Relaxed structures: P63/mmc LiNbO2(0001) on P42/mnm GeO2(101)

6 cells of LiNbO2(0001) on 2 of GeO2(101), with [01-10] along [10-1]; the film is strained by +4.8% and +1.3% in the plane and −0.9% along its normal. The learned potential PET-MAD placed the film on the substrate, for up to three pairs of terminations. DFT then relaxed up to 6 Å on each side of the interface, with the rest of the substrate held and the rest of the film rigid, and the same atoms of each slab alone.

The interface (32 Ge, 24 Li, 24 Nb and 112 O atoms), relaxed in r2SCAN+rVV10:
192
Lattice="0 5.2558 0 -8.7991 0 0 0 0 53.76" pbc="T T F"
O -8.069 1.678 6.814
O -3.669 1.678 6.814
O -7.333 4.305 6.815
O -2.934 4.305 6.815
Ge -8.42 0.202 7.687
Ge -4.02 0.202 7.687
Ge -6.985 2.829 7.686
Ge -2.585 2.829 7.686
O -5.823 1.628 8.37
O -1.423 1.628 8.37
O -5.18 4.257 8.375
O -0.781 4.257 8.375
O -7.878 0.387 9.411
O -3.478 0.387 9.411
O -7.521 3.014 9.411
O -3.121 3.014 9.411
Ge -6.556 1.548 10.099
Ge -2.156 1.548 10.099
Ge -4.444 4.176 10.101
Ge -0.044 4.176 10.101
O -5.72 0.058 10.849
O -1.32 0.058 10.849
O -5.28 2.686 10.85
O -0.88 2.686 10.85
O -7.451 1.473 11.769
O -3.052 1.473 11.769
O -7.947 4.1 11.769
O -3.547 4.1 11.769
Ge -4.4 2.609 12.51
Ge 0 2.609 12.51
Ge -6.599 5.237 12.51
Ge -2.2 5.237 12.51
O -5.255 1.106 13.245
O -0.856 1.106 13.245
O -5.744 3.734 13.245
O -1.344 3.734 13.245
O -7.943 2.539 14.181
O -3.544 2.539 14.181
O -7.455 5.167 14.181
O -3.055 5.167 14.181
Ge -4.4 1.036 14.917
Ge 0 1.036 14.917
Ge -6.599 3.664 14.917
Ge -2.2 3.664 14.917
O -5.744 2.161 15.652
O -1.344 2.161 15.652
O -5.255 4.789 15.652
O -0.856 4.789 15.652
O -7.943 0.966 16.588
O -3.544 0.966 16.588
O -7.455 3.594 16.588
O -3.055 3.594 16.588
Ge -6.599 2.091 17.324
Ge -2.2 2.091 17.324
Ge -4.4 4.719 17.324
Ge 0 4.719 17.324
O -5.744 0.588 18.059
O -1.344 0.588 18.059
O -5.255 3.216 18.059
O -0.856 3.216 18.059
O -7.455 2.021 18.995
O -3.055 2.021 18.995
O -7.943 4.649 18.995
O -3.544 4.649 18.995
Ge -6.599 0.518 19.73
Ge -2.2 0.518 19.73
Ge -4.4 3.146 19.73
Ge 0 3.146 19.73
O -5.246 1.645 20.463
O -0.852 1.649 20.485
O -5.763 4.264 20.466
O -1.339 4.281 20.479
O -7.47 0.451 21.409
O -3.054 0.455 21.399
O -7.942 3.077 21.412
O -3.527 3.086 21.394
Ge -4.363 1.585 22.116
Ge -6.647 4.194 22.146
Ge -2.213 4.213 22.145
Ge -8.765 1.576 22.171
O -5.29 0.08 22.791
O -5.703 2.703 22.84
O -0.875 0.082 22.887
O -1.317 2.715 22.871
O -3.54 1.476 23.832
O -3.082 4.127 23.841
O -7.921 1.495 23.905
O -7.448 4.088 23.897
Ge -4.571 5.184 24.431
Ge -6.368 2.535 24.533
Ge -2.098 2.556 24.515
Ge -0.13 5.182 24.566
O -5.681 1.076 25.348
O -5.225 3.765 25.336
O -1.344 1.156 25.415
O -0.994 3.788 25.433
Li -2.002 4.996 26.818
Li -0.652 2.383 26.892
Li -5.542 4.834 26.922
O -3.714 0.388 28.081
O -0.796 0.453 28.145
O -2.203 3.089 28.114
O -6.659 0.405 28.175
O -8.144 3.041 28.168
O -5.214 3.114 28.17
Nb -5.186 1.335 29.346
Nb -8.113 1.298 29.388
Nb -2.27 1.321 29.364
Nb -6.671 3.93 29.4
Nb -3.718 3.935 29.357
Nb -0.781 3.952 29.401
O -3.728 0.445 30.647
O -6.643 0.441 30.686
O -0.799 0.448 30.684
O -8.127 3.054 30.697
O -5.179 3.065 30.677
O -2.264 3.07 30.667
Li -6.648 2.207 31.94
Li -3.731 2.232 31.933
Li -0.789 2.211 31.939
Li -5.189 4.857 31.929
Li -2.261 4.858 31.938
Li -8.118 4.852 31.955
O -8.122 1.392 33.221
O -5.189 1.392 33.221
O -2.256 1.392 33.221
O -6.656 4.02 33.221
O -3.723 4.02 33.221
O -0.79 4.02 33.221
Nb -6.656 0.512 34.528
Nb -3.723 0.512 34.528
Nb -0.79 0.512 34.528
Nb -8.123 3.14 34.528
Nb -5.19 3.14 34.528
Nb -2.256 3.14 34.528
O -8.122 1.391 35.835
O -5.189 1.391 35.835
O -2.256 1.391 35.835
O -6.655 4.019 35.835
O -3.722 4.019 35.835
O -0.789 4.019 35.835
Li -6.656 2.255 37.098
Li -3.723 2.255 37.098
Li -0.789 2.255 37.098
Li -8.122 4.883 37.098
Li -5.189 4.883 37.098
Li -2.256 4.883 37.098
O -6.656 0.49 38.36
O -3.723 0.49 38.36
O -0.79 0.49 38.36
O -8.122 3.118 38.36
O -5.189 3.118 38.36
O -2.256 3.118 38.36
Nb -8.122 1.371 39.666
Nb -5.189 1.371 39.666
Nb -2.256 1.371 39.666
Nb -6.655 3.998 39.666
Nb -3.722 3.998 39.666
Nb -0.789 3.998 39.666
O -6.656 0.492 40.972
O -3.723 0.492 40.972
O -0.79 0.492 40.972
O -8.122 3.12 40.972
O -5.189 3.12 40.972
O -2.256 3.12 40.972
Li -6.647 2.256 42.229
Li -3.714 2.256 42.229
Li -0.781 2.256 42.229
Li -8.117 4.914 42.239
Li -5.184 4.914 42.239
Li -2.251 4.914 42.239
O -8.12 1.392 43.504
O -5.187 1.392 43.504
O -2.254 1.392 43.504
O -6.653 4.071 43.46
O -3.72 4.071 43.46
O -0.787 4.071 43.46
Nb -8.119 3.183 44.748
Nb -5.186 3.183 44.748
Nb -2.253 3.183 44.748
Nb -6.655 0.519 44.829
Nb -3.722 0.519 44.829
Nb -0.788 0.519 44.829
O -6.652 4.006 46.047
O -3.72 4.006 46.047
O -0.786 4.006 46.047
O -8.12 1.466 46.132
O -5.187 1.466 46.132
O -2.254 1.466 46.132
Li -6.652 2.347 46.937
Li -3.719 2.347 46.937
Li -0.786 2.347 46.937

The strained slab of P63/mmc LiNbO2(0001) alone (24 Li, 24 Nb and 48 O atoms), relaxed in r2SCAN+rVV10:
96
Lattice="0 5.2558 0 -8.7991 0 0 0 0 33.6" pbc="T T F"
Li -8.122 4.776 6.916
Li -5.189 4.776 6.916
Li -2.257 4.777 6.916
O -6.656 0.383 7.755
O -3.723 0.383 7.755
O -0.79 0.383 7.755
O -8.122 3.121 7.834
O -5.189 3.12 7.835
O -2.256 3.12 7.834
Nb -8.123 1.333 9.056
Nb -5.19 1.333 9.056
Nb -2.256 1.333 9.056
Nb -6.656 3.935 9.126
Nb -3.723 3.934 9.126
Nb -0.79 3.935 9.125
O -6.656 0.464 10.375
O -3.723 0.464 10.375
O -0.79 0.464 10.375
O -8.123 3.05 10.406
O -5.19 3.049 10.406
O -2.256 3.05 10.406
Li -6.659 2.208 11.658
Li -3.727 2.207 11.658
Li -0.792 2.216 11.66
Li -8.124 4.877 11.671
Li -5.191 4.875 11.671
Li -2.258 4.879 11.671
O -8.126 1.383 12.926
O -5.193 1.383 12.926
O -2.26 1.383 12.926
O -6.66 4.01 12.926
O -3.727 4.01 12.926
O -0.794 4.01 12.926
Nb -6.66 0.502 14.232
Nb -3.727 0.502 14.232
Nb -0.794 0.502 14.232
Nb -8.127 3.13 14.232
Nb -5.194 3.13 14.232
Nb -2.261 3.13 14.232
O -8.126 1.381 15.539
O -5.193 1.381 15.539
O -2.26 1.381 15.539
O -6.659 4.009 15.539
O -3.726 4.009 15.539
O -0.793 4.009 15.539
Li -6.66 2.245 16.802
Li -3.727 2.245 16.802
Li -0.794 2.245 16.802
Li -8.126 4.873 16.802
Li -5.193 4.873 16.802
Li -2.26 4.873 16.802
O -6.66 0.481 18.064
O -3.727 0.481 18.064
O -0.794 0.481 18.064
O -8.127 3.108 18.064
O -5.194 3.108 18.064
O -2.26 3.108 18.064
Nb -8.126 1.361 19.37
Nb -5.193 1.361 19.37
Nb -2.26 1.361 19.37
Nb -6.659 3.989 19.37
Nb -3.726 3.989 19.37
Nb -0.793 3.989 19.37
O -6.66 0.482 20.677
O -3.727 0.482 20.677
O -0.794 0.482 20.677
O -8.126 3.11 20.677
O -5.193 3.11 20.677
O -2.26 3.11 20.677
Li -6.651 2.247 21.933
Li -3.718 2.247 21.933
Li -0.785 2.247 21.933
Li -8.122 4.904 21.943
Li -5.189 4.904 21.943
Li -2.256 4.904 21.943
O -8.124 1.383 23.209
O -5.191 1.383 23.209
O -2.258 1.383 23.209
O -6.657 4.061 23.164
O -3.724 4.061 23.164
O -0.791 4.061 23.164
Nb -6.659 0.51 24.533
Nb -3.726 0.51 24.533
Nb -0.793 0.51 24.533
Nb -8.123 3.173 24.452
Nb -5.191 3.173 24.452
Nb -2.257 3.173 24.452
O -8.124 1.457 25.836
O -5.191 1.457 25.836
O -2.258 1.457 25.836
O -6.657 3.996 25.751
O -3.724 3.996 25.751
O -0.791 3.996 25.751
Li -6.656 2.337 26.641
Li -3.723 2.337 26.641
Li -0.79 2.337 26.641
